Relaxed structures: C2/m Nb2Se(001) on Fm-3m Cu(110)

3 cells of Nb2Se(001) on 8 of Cu(110), with [130] along [1-1-2]; the film is strained by +2.0% and −1.8% in the plane and −0.1% along its normal. The learned potential PET-MAD placed the film on the substrate, for up to three pairs of terminations. DFT then relaxed up to 6 Å on each side of the interface, with the rest of the substrate held and the rest of the film rigid, and the same atoms of each slab alone.

The interface (80 Cu, 48 Nb and 24 Se atoms), relaxed in r2SCAN+rVV10:
152
Lattice="5.0479 7.1388 0 -5.0479 7.1388 0 0 0 43.2" pbc="T T F"
Cu -1.258 1.783 7.003
Cu -3.782 5.352 7.003
Cu -1.258 5.352 7.003
Cu 1.266 5.352 7.003
Cu -3.782 8.921 7.003
Cu -1.258 8.921 7.003
Cu 1.265 8.921 7.003
Cu -1.258 12.491 7.003
Cu -2.52 3.568 8.138
Cu 0.004 3.568 8.138
Cu -5.044 7.137 8.138
Cu -2.52 7.137 8.138
Cu 0.004 7.137 8.138
Cu 2.528 7.137 8.138
Cu -2.52 10.706 8.138
Cu 0.004 10.706 8.138
Cu -1.257 1.785 9.436
Cu -3.781 5.354 9.436
Cu -1.257 5.354 9.436
Cu 1.267 5.354 9.436
Cu -3.781 8.924 9.436
Cu -1.257 8.924 9.436
Cu 1.267 8.924 9.436
Cu -1.257 12.493 9.436
Cu -2.523 3.569 10.671
Cu 0.001 3.569 10.671
Cu -5.046 7.139 10.671
Cu -2.523 7.139 10.671
Cu 0.001 7.139 10.671
Cu 2.525 7.139 10.671
Cu -2.523 10.708 10.671
Cu 0.001 10.708 10.671
Cu -1.262 1.785 11.909
Cu 1.262 1.785 11.909
Cu -3.786 5.354 11.909
Cu -1.262 5.354 11.909
Cu 1.262 5.354 11.909
Cu 3.786 5.354 11.909
Cu -1.262 8.923 11.909
Cu 1.262 8.924 11.909
Cu 0.002 0.005 13.167
Cu 0.004 3.557 13.166
Cu -2.527 7.144 13.166
Cu -0.003 7.149 13.158
Cu 2.526 7.149 13.159
Cu -2.529 10.696 13.167
Cu -0.003 10.701 13.168
Cu 2.527 10.701 13.168
Cu -1.248 1.786 14.428
Cu 3.781 5.35 14.39
Cu -1.259 5.35 14.389
Cu 1.261 5.36 14.385
Cu -3.787 8.913 14.445
Cu -1.278 8.926 14.427
Cu 1.261 8.932 14.417
Cu 1.261 12.478 14.405
Cu -0.01 7.188 15.635
Cu 2.531 7.187 15.635
Cu 0.012 3.555 15.661
Cu 2.508 3.554 15.661
Cu -5.043 7.138 15.662
Cu -2.531 7.14 15.658
Cu -0.015 10.659 15.666
Cu 2.537 10.659 15.666
Cu 1.261 5.417 16.842
Cu -1.261 5.327 16.856
Cu 1.261 12.369 16.89
Cu -1.266 12.462 16.858
Cu -1.202 1.804 17.039
Cu -1.324 8.944 17.037
Cu 1.262 8.96 17.015
Cu 1.258 1.786 17.052
Cu 0.04 3.7 18.121
Cu 2.48 3.695 18.124
Cu -2.541 6.994 18.059
Cu 2.547 7.148 18.058
Cu -0.025 7.152 18.059
Cu 0.014 14.126 18.064
Cu -2.473 3.559 18.212
Cu -0.051 10.697 18.213
Nb -0.568 1.757 19.955
Nb -1.925 8.894 19.954
Nb 1.269 8.882 19.986
Se -3.773 6.933 20.172
Se -0.377 6.775 20.315
Se 2.925 6.78 20.312
Se 1.276 3.685 20.456
Se -2.131 3.816 20.613
Se -0.37 10.958 20.615
Nb -2.106 6.149 22.201
Nb 1.275 6.134 22.247
Nb -0.394 13.288 22.2
Nb -3.773 8.626 22.315
Nb -0.406 8.618 22.361
Nb 2.955 8.619 22.359
Nb -0.393 3.731 22.566
Nb -2.105 10.869 22.567
Nb 1.274 10.881 22.614
Nb -0.413 6.246 24.47
Nb 2.965 6.246 24.47
Nb -3.772 6.258 24.468
Nb -0.407 1.363 24.655
Nb -2.089 8.502 24.655
Nb 1.276 8.502 24.655
Nb -2.091 3.878 24.891
Nb 1.274 3.878 24.891
Nb -0.409 11.016 24.891
Se -2.089 6.22 26.482
Se 1.277 6.22 26.482
Se -0.406 13.359 26.482
Se -0.407 3.107 26.854
Se -2.09 10.246 26.854
Se 1.276 10.246 26.854
Nb -3.772 8.227 27.027
Nb -0.406 8.227 27.027
Nb 2.959 8.227 27.027
Nb -0.408 2.211 29.319
Nb -2.09 9.35 29.319
Nb 1.275 9.35 29.319
Se -3.773 7.334 29.487
Se -0.408 7.334 29.487
Se 2.957 7.334 29.487
Se -2.09 4.221 29.865
Se 1.275 4.221 29.865
Se -0.407 11.36 29.865
Nb -2.092 6.568 31.455
Nb 1.273 6.568 31.455
Nb 4.639 6.568 31.455
Nb 1.274 1.945 31.69
Nb -0.409 9.084 31.69
Nb 2.956 9.084 31.69
Nb -0.407 4.209 31.873
Nb 2.958 4.21 31.873
Nb 1.275 11.348 31.873
Nb -3.772 6.638 33.782
Nb -0.407 6.638 33.782
Nb 2.958 6.638 33.782
Nb -0.407 1.842 33.953
Nb -2.09 8.98 33.953
Nb 1.276 8.98 33.953
Nb -2.091 4.325 34.206
Nb 1.275 4.325 34.206
Nb -0.408 11.463 34.206
Se -2.09 6.584 35.862
Se 1.276 6.584 35.862
Se 4.641 6.584 35.862
Nb -3.773 8.633 36.004
Nb -0.407 8.633 36.004
Nb 2.958 8.633 36.004
Se -0.406 3.512 36.221
Se -2.089 10.651 36.221
Se 1.276 10.651 36.221

The strained slab of C2/m Nb2Se(001) alone (48 Nb and 24 Se atoms), relaxed in r2SCAN+rVV10:
72
Lattice="5.0479 7.1388 0 -5.0479 7.1388 0 0 0 30.24" pbc="T T F"
Se -3.768 6.88 7.044
Se -0.402 6.88 7.044
Se 2.963 6.88 7.044
Nb -0.402 1.742 7.272
Nb -2.084 8.881 7.272
Nb 1.281 8.881 7.272
Se -2.085 3.799 7.449
Se 1.28 3.799 7.449
Se -0.402 10.938 7.449
Nb -2.085 6.084 9.086
Nb 1.28 6.084 9.086
Nb -0.402 13.223 9.086
Nb -3.767 8.581 9.328
Nb -0.402 8.581 9.328
Nb 2.964 8.581 9.328
Nb -0.402 3.746 9.505
Nb -2.084 10.885 9.505
Nb 1.281 10.885 9.505
Nb -3.767 6.217 11.402
Nb -0.402 6.217 11.402
Nb 2.964 6.217 11.402
Nb -0.402 1.329 11.606
Nb -2.084 8.467 11.606
Nb 1.281 8.467 11.606
Nb -2.086 3.843 11.842
Nb 1.279 3.843 11.842
Nb -0.403 10.982 11.842
Se -2.083 6.186 13.432
Se 1.282 6.186 13.432
Se -0.401 13.324 13.432
Se -0.402 3.073 13.805
Se -2.084 10.211 13.805
Se 1.281 10.211 13.805
Nb -3.766 8.193 13.978
Nb -0.401 8.193 13.978
Nb 2.964 8.193 13.978
Nb -0.403 2.176 16.27
Nb -2.085 9.315 16.27
Nb 1.28 9.315 16.27
Se -3.768 7.3 16.438
Se -0.403 7.3 16.438
Se 2.962 7.3 16.438
Se -2.085 4.187 16.815
Se 1.281 4.187 16.815
Se -0.402 11.326 16.815
Nb -2.087 6.534 18.406
Nb 1.279 6.534 18.406
Nb -0.404 13.673 18.406
Nb 1.279 1.911 18.641
Nb -0.404 9.05 18.641
Nb 2.961 9.05 18.641
Nb -0.402 4.175 18.824
Nb -2.085 11.314 18.824
Nb 1.28 11.314 18.824
Nb -3.767 6.604 20.732
Nb -0.402 6.604 20.732
Nb 2.963 6.604 20.732
Nb -0.402 1.807 20.904
Nb -2.084 8.946 20.904
Nb 1.281 8.946 20.904
Nb -2.085 4.29 21.157
Nb 1.28 4.29 21.157
Nb -0.403 11.429 21.157
Se -2.084 6.549 22.813
Se 1.281 6.549 22.813
Se -0.402 13.688 22.813
Nb -3.767 8.599 22.955
Nb -0.402 8.599 22.955
Nb 2.963 8.599 22.955
Se -0.401 3.478 23.172
Se -2.084 10.616 23.172
Se 1.281 10.616 23.172
